Relaxed structures from a DFT study of interstitial H near the interface of pseudomorphic Si0.75Ge0.25 on Si(001)

They can include metastable forms and reference structures, such as a clean host or a free molecule. Learned potentials proposed many of the starting structures, and made any amorphous part.

A periodic cell (Ge60HSi420, charge -1), relaxed in HSE06:
481
Lattice="12.174 12.174 0 -12.174 12.174 0 0 0 32.9198" pbc="T T T"
Si -0.609 1.855 0.69
Ge -1.83 5.475 0.713
Si 1.83 6.684 0.707
Si -6.705 7.927 0.703
Si 5.47 7.928 0.704
Ge -3.054 9.135 0.712
Ge 9.121 9.136 0.712
Ge 0.631 10.308 0.688
Si -7.904 11.566 0.712
Si 4.27 11.566 0.713
Si -4.259 12.774 0.684
Si 7.915 12.773 0.684
Si -0.61 14.03 0.69
Si -9.136 15.205 0.709
Si 3.037 15.206 0.709
Si -5.494 16.463 0.686
Si 6.679 16.463 0.686
Ge -1.83 17.649 0.712
Si 1.83 18.858 0.706
Ge 0.631 22.482 0.687
Ge 0.014 0.026 2.086
Si -1.204 3.632 2.104
Si 2.406 4.849 2.058
Si -6.068 6.111 2.051
Si 6.107 6.111 2.052
Si -2.422 7.31 2.119
Si 1.232 8.478 2.107
Si -7.318 9.739 2.085
Si 4.857 9.739 2.086
Si -3.704 10.98 2.086
Si 8.47 10.98 2.086
Ge 0.013 12.2 2.085
Si -8.514 13.389 2.078
Si 3.659 13.39 2.078
Ge -4.864 14.618 2.08
Ge 7.31 14.619 2.08
Si -1.205 15.807 2.104
Si 2.405 17.024 2.058
Si -2.422 19.484 2.119
Si 1.231 20.652 2.107
Ge 4.248 5.497 3.437
Si -4.264 6.711 3.435
Ge 4.248 17.671 3.437
Si -4.263 18.885 3.435
Si -3.01 3.03 3.477
Si 0.603 4.276 3.459
Si -0.592 7.894 3.476
Si -9.134 9.136 3.465
Si 3.04 9.137 3.466
Si -5.505 10.354 3.46
Si 6.669 10.354 3.46
Ge -1.869 11.569 3.497
Ge 10.305 11.569 3.498
Si -10.308 12.785 3.467
Si 1.865 12.785 3.467
Si -6.705 13.97 3.461
Si 5.469 13.97 3.461
Si -3.01 15.204 3.477
Si 0.602 16.45 3.459
Si -0.592 20.068 3.476
Si 3.609 7.32 4.84
Si -4.88 8.516 4.788
Si 7.295 8.517 4.788
Si -1.2 9.708 4.828
Si -9.706 10.975 4.824
Si 2.467 10.975 4.823
Si -6.086 12.177 4.839
Si 6.088 12.177 4.839
Si 3.61 19.494 4.84
Si -1.2 21.882 4.828
Ge 1.209 2.435 4.87
Ge -3.641 4.88 4.854
Si 0.005 6.077 4.857
Si -2.455 13.42 4.896
Si 9.719 13.42 4.896
Ge 1.208 14.609 4.87
Ge -7.305 15.799 4.878
Ge 4.868 15.8 4.878
Ge -3.641 17.054 4.854
Si 0.005 18.251 4.857
Si 1.822 6.682 6.226
Ge -6.695 7.884 6.206
Ge 5.479 7.884 6.205
Ge -3.04 9.078 6.203
Ge 0.62 10.369 6.224
Si -7.913 11.617 6.202
Si 4.261 11.618 6.201
Si -4.289 12.816 6.224
Si 7.885 12.816 6.224
Si 1.822 18.856 6.226
Ge -3.039 21.252 6.203
Ge 0.62 22.543 6.224
Si -0.641 1.826 6.274
Si 3.029 3.05 6.288
Si -1.79 5.464 6.254
Si -0.642 14 6.274
Si 3.028 15.224 6.288
Si -5.467 16.426 6.266
Si 6.707 16.427 6.266
Si -1.79 17.638 6.255
Si -0.001 0.029 7.646
Si -1.216 3.651 7.642
Si 2.428 4.878 7.626
Si -2.453 7.246 7.621
Si 1.207 8.498 7.584
Ge -7.293 9.787 7.601
Ge 4.88 9.787 7.6
Ge -3.635 10.975 7.614
Ge 8.54 10.977 7.615
Si -0.002 12.203 7.646
Si -8.518 13.399 7.622
Si 3.655 13.4 7.621
Si -4.872 14.613 7.623
Si 7.303 14.614 7.623
Si -1.217 15.825 7.643
Si 2.428 17.052 7.627
Si -6.095 18.225 7.627
Si 6.079 18.225 7.628
Si -2.453 19.42 7.621
Si 1.208 20.671 7.584
Si 0.613 4.267 9.004
Si 4.261 5.444 8.991
Si -4.271 6.647 8.977
Ge -0.621 7.916 9.007
Ge 3.004 9.144 9.004
Si -5.463 10.355 9.005
Si 6.71 10.356 9.004
Si -1.799 11.574 9.027
Si 10.376 11.576 9.028
Si -10.34 12.805 8.993
Si 1.832 12.806 8.992
Si -6.698 14.029 8.983
Si 5.474 14.03 8.982
Si -3.05 15.203 9
Si 9.125 15.204 8.999
Si 0.613 16.441 9.005
Si 4.26 17.618 8.992
Si -4.272 18.82 8.977
Ge -0.62 20.089 9.007
Ge 3.004 21.317 9.005
Si 1.254 2.454 10.361
Si -3.69 4.842 10.356
Si 0.025 6.075 10.389
Ge 3.657 7.267 10.412
Ge -4.86 8.502 10.381
Ge 7.314 8.502 10.379
Si -1.224 9.763 10.417
Si -9.8 10.988 10.378
Si 2.372 10.988 10.376
Ge -6.058 12.201 10.382
Ge 6.114 12.203 10.379
Si -2.446 13.383 10.37
Si 9.731 13.387 10.37
Si 1.253 14.628 10.362
Si -7.308 15.819 10.384
Si 4.865 15.819 10.385
Si -3.691 17.015 10.357
Si 0.025 18.249 10.39
Ge 3.658 19.441 10.414
Si -1.222 21.937 10.416
Ge -0.582 1.795 11.749
Ge -1.857 5.51 11.74
Ge -0.586 13.966 11.746
Ge -1.858 17.682 11.739
Si 3.045 3.056 11.761
Si 1.806 6.672 11.798
Si -6.676 7.872 11.802
Si 5.498 7.872 11.799
Si -3.04 9.162 11.786
Si 9.135 9.161 11.783
Si 0.605 10.342 11.774
Ge -7.955 11.578 11.769
Ge 4.217 11.579 11.766
Si -4.224 12.801 11.794
Si 7.949 12.805 11.789
Si 3.043 15.231 11.763
Si -5.488 16.428 11.757
Si 6.687 16.43 11.755
Si 1.807 18.846 11.8
Si 0.606 22.515 11.775
Si -2.484 7.339 13.148
Si 1.236 8.524 13.128
Si -4.857 14.626 13.132
Si 7.321 14.629 13.129
Si -2.479 19.512 13.145
Si 1.239 20.698 13.131
Ge -1.218 3.659 13.18
Si 2.447 4.864 13.153
Ge -7.296 9.711 13.192
Ge 4.877 9.712 13.187
Si -3.65 10.97 13.163
Si 8.524 10.974 13.152
Si 0.008 12.132 13.168
Si -8.565 13.418 13.151
Si 3.608 13.417 13.152
Ge -1.223 15.827 13.178
Si 2.448 17.038 13.155
Si -6.079 18.235 13.161
Si 6.097 18.233 13.162
Si 0.01 24.306 13.169
Si 0.648 4.256 14.528
Si 4.263 5.478 14.529
Si -4.275 6.708 14.538
Ge -0.625 7.947 14.517
Si -1.824 11.555 14.523
Si 10.345 11.557 14.515
Si -10.343 12.745 14.521
Si 1.826 12.746 14.523
Ge -6.7 13.996 14.536
Ge 5.474 14.006 14.53
Si -3.087 15.245 14.543
Si 9.091 15.248 14.542
Si 0.643 16.425 14.521
Si 4.266 17.654 14.53
Si -4.27 18.876 14.532
Ge -0.622 20.119 14.516
Si 3.015 9.103 14.557
Si -5.445 10.357 14.565
Si 6.73 10.358 14.554
Si 3.017 21.278 14.562
Ge 1.23 2.415 15.923
Si -3.663 4.89 15.908
Ge 0.017 6.072 15.933
Si 3.657 7.293 15.909
Si -4.88 8.521 15.922
Si 7.313 8.524 15.906
Si -1.237 9.772 15.932
Si -9.733 10.948 15.906
Si 2.428 10.94 15.905
Si -6.108 12.142 15.943
Si 6.083 12.152 15.926
Ge -2.464 13.392 15.918
Ge 9.716 13.395 15.914
Ge 1.229 14.59 15.924
Si -7.303 15.856 15.922
Si 4.872 15.858 15.926
Si -3.663 17.062 15.912
Ge 0.014 18.236 15.927
Si 3.671 19.469 15.912
Si -1.24 21.951 15.921
Si -0.617 1.825 17.322
Si -1.852 5.467 17.298
Si 1.864 6.701 17.312
Si 5.482 7.917 17.267
Si -6.711 7.952 17.3
Si -3.056 9.133 17.284
Si 0.603 10.359 17.28
Si -7.92 11.515 17.307
Si 4.25 11.554 17.274
Si -4.304 12.762 17.312
Si 7.877 12.768 17.308
Si -0.622 14.002 17.318
Si -9.094 15.226 17.302
Si 3.076 15.232 17.307
Si -5.479 16.448 17.281
Si 6.699 16.452 17.28
Si -1.855 17.643 17.3
Si 1.866 18.87 17.287
Si -3.047 21.298 17.283
Si 0.602 22.54 17.253
Si -6.085 6.105 18.632
Si 6.081 6.094 18.643
Si -2.439 7.308 18.646
Si 1.221 8.533 18.645
Si 4.868 9.735 18.64
Si -8.507 13.381 18.634
Si 3.661 13.386 18.644
Si -4.879 14.614 18.647
Si 7.295 14.617 18.645
Si 1.187 20.697 18.584
Si -1.23 3.654 18.663
Si 2.441 4.866 18.663
Si -7.436 9.691 18.735
Si -3.682 10.941 18.665
Si 8.516 10.946 18.651
Si -12.17 12.168 18.658
Si -0.005 12.172 18.658
Si -1.226 15.83 18.662
Si 2.447 17.05 18.666
Si -2.436 19.479 18.656
Si 0.601 4.273 20.014
Si 4.265 5.48 20.015
Si -4.266 6.705 20.007
Si -0.609 7.919 20.002
Si 3.045 9.135 20.008
Si -5.53 10.328 19.989
Si 6.693 10.336 20.009
Si -1.839 11.56 20.007
Si 10.344 11.559 20.011
Si -10.338 12.812 20.002
Si 1.829 12.786 20.006
Si -6.697 13.996 20.012
Si 5.482 13.99 20.014
Si -3.052 15.215 20.013
Si 9.12 15.215 20.016
Si 0.608 16.44 20.012
Si 4.291 17.64 20.012
Si -4.268 18.871 20.002
Si -0.59 20.093 19.997
Si 2.783 21.223 20.203
H 1.451 20.78 21.199
Si 1.21 2.448 21.368
Si -3.658 4.875 21.366
Si -0.003 6.099 21.369
Si 3.652 7.308 21.37
Si -4.87 8.533 21.366
Si 7.305 8.516 21.372
Si -1.217 9.742 21.367
Si -9.732 11.028 21.394
Si 2.441 10.962 21.368
Si -6.076 12.167 21.362
Si 6.094 12.165 21.369
Si -2.434 13.39 21.37
Si 9.739 13.388 21.369
Si 1.222 14.613 21.367
Si -7.303 15.824 21.371
Si 4.875 15.814 21.372
Si -3.655 17.047 21.367
Si 0.011 18.272 21.363
Si 3.696 19.433 21.396
Si -1.206 21.91 21.361
Si -0.61 1.824 22.732
Si 3.041 3.047 22.729
Si -1.829 5.482 22.726
Si 1.825 6.701 22.729
Si -6.672 7.906 22.738
Si 5.479 7.913 22.731
Si -3.043 9.133 22.726
Si 0.611 10.352 22.725
Si -7.897 11.59 22.735
Si 4.265 11.567 22.73
Si -4.258 12.78 22.727
Si 7.917 12.777 22.732
Si -0.606 14.003 22.725
Si 3.043 15.224 22.733
Si -5.477 16.434 22.73
Si 6.697 16.434 22.733
Si -1.818 17.654 22.717
Si 1.836 18.883 22.716
Si -3.036 21.307 22.721
Si 0.622 22.521 22.712
Si -1.218 3.654 24.085
Si 2.434 4.873 24.088
Si -6.081 6.083 24.101
Si -2.437 7.306 24.088
Si 1.216 8.527 24.088
Si -7.306 9.742 24.081
Si 4.871 9.74 24.089
Si -3.651 10.957 24.09
Si 8.527 10.953 24.092
Si 0 12.177 24.087
Si -8.52 13.402 24.098
Si 3.653 13.394 24.086
Si -4.869 14.606 24.088
Si 7.307 14.606 24.088
Si -1.216 15.83 24.086
Si 2.424 17.051 24.087
Si -6.085 18.26 24.089
Si -2.427 19.479 24.082
Si 1.225 20.702 24.077
Si -0.006 24.339 24.087
Si -3.042 3.042 25.449
Si 0.607 4.264 25.447
Si 4.261 5.48 25.447
Si -0.611 7.915 25.448
Si -9.132 9.134 25.445
Si 3.044 9.134 25.447
Si -5.482 10.347 25.445
Si 6.698 10.347 25.448
Si -1.825 11.568 25.449
Si -10.355 12.787 25.445
Si 1.826 12.786 25.447
Si 5.479 14 25.447
Si -3.042 15.216 25.445
Si 4.256 17.648 25.446
Si -4.253 18.87 25.443
Si -0.599 20.091 25.443
Si -4.256 6.69 25.456
Si 10.348 11.572 25.455
Si -6.695 14.007 25.453
Si 0.61 16.432 25.451
Si 1.219 2.438 26.808
Si -3.65 4.864 26.813
Si -0.001 6.089 26.809
Si 3.652 7.307 26.804
Si -4.868 8.522 26.806
Si 7.309 8.52 26.805
Si -1.217 9.741 26.808
Si -9.738 10.962 26.802
Si 2.435 10.961 26.806
Si -6.089 12.174 26.806
Si 6.086 12.174 26.807
Si -2.434 13.394 26.811
Si 9.737 13.393 26.816
Si 1.216 14.61 26.812
Si -7.302 15.83 26.81
Si 4.87 15.827 26.806
Si -3.652 17.041 26.806
Si -0.001 18.262 26.805
Si 3.653 19.48 26.8
Si -1.216 21.914 26.806
Si -0.606 1.831 28.172
Si 3.046 3.048 28.168
Si -1.826 5.473 28.171
Si 1.828 6.699 28.166
Si -6.696 7.91 28.16
Si 5.481 7.911 28.161
Si -3.044 9.133 28.168
Si 9.133 9.133 28.167
Si 0.611 10.35 28.166
Si -7.916 11.569 28.168
Si 4.259 11.568 28.169
Si -4.265 12.783 28.167
Si 7.907 12.785 28.171
Si -0.607 14.002 28.174
Si 3.046 15.219 28.167
Si -5.479 16.436 28.17
Si 6.693 16.431 28.17
Si -1.827 17.649 28.166
Si 1.828 18.873 28.162
Si 0.612 22.524 28.163
Si -1.215 3.653 29.539
Si 2.438 4.875 29.526
Si 6.08 6.086 29.526
Si -2.44 7.301 29.523
Si 1.222 8.526 29.526
Si -7.302 9.736 29.517
Si 4.874 9.736 29.519
Si -3.653 10.96 29.53
Si 8.521 10.96 29.529
Si -12.167 12.176 29.524
Si 0.005 12.175 29.528
Si -8.521 13.396 29.53
Si 3.652 13.396 29.531
Si -4.875 14.606 29.53
Si 7.297 14.606 29.534
Si -1.217 15.828 29.535
Si 2.437 17.049 29.523
Si 6.079 18.258 29.525
Si -2.44 19.475 29.522
Si 1.222 20.7 29.523
Si 0.618 4.265 30.891
Si 4.257 5.481 30.896
Si -4.272 6.697 30.88
Si -0.61 7.908 30.874
Si -9.119 9.126 30.884
Si 3.055 9.126 30.886
Si -5.484 10.35 30.884
Si 6.691 10.35 30.885
Si -1.823 11.573 30.884
Si 10.353 11.575 30.882
Si -10.345 12.784 30.89
Si 1.828 12.784 30.892
Si -6.699 14.003 30.899
Si 5.473 14.002 30.902
Si -3.049 15.214 30.89
Si 9.125 15.213 30.891
Si 0.617 16.44 30.887
Si 4.256 17.654 30.895
Si -4.27 18.872 30.881
Si -0.609 20.083 30.872
Si -3.68 4.867 32.235
Si 0.02 6.098 32.243
Si -4.9 8.516 32.238
Si 7.274 8.516 32.239
Si -1.221 9.735 32.217
Si -9.698 10.961 32.236
Si 2.476 10.961 32.237
Si -3.68 17.041 32.234
Si 0.02 18.273 32.241
Si -1.22 21.909 32.215
Si 1.221 2.437 32.252
Si 3.65 7.305 32.264
Si -6.088 12.171 32.255
Si 6.086 12.171 32.256
Si -2.431 13.393 32.256
Si 9.744 13.392 32.257
Si 1.22 14.612 32.251
Si -7.317 15.829 32.261
Si 4.855 15.829 32.261
Si 3.65 19.479 32.263
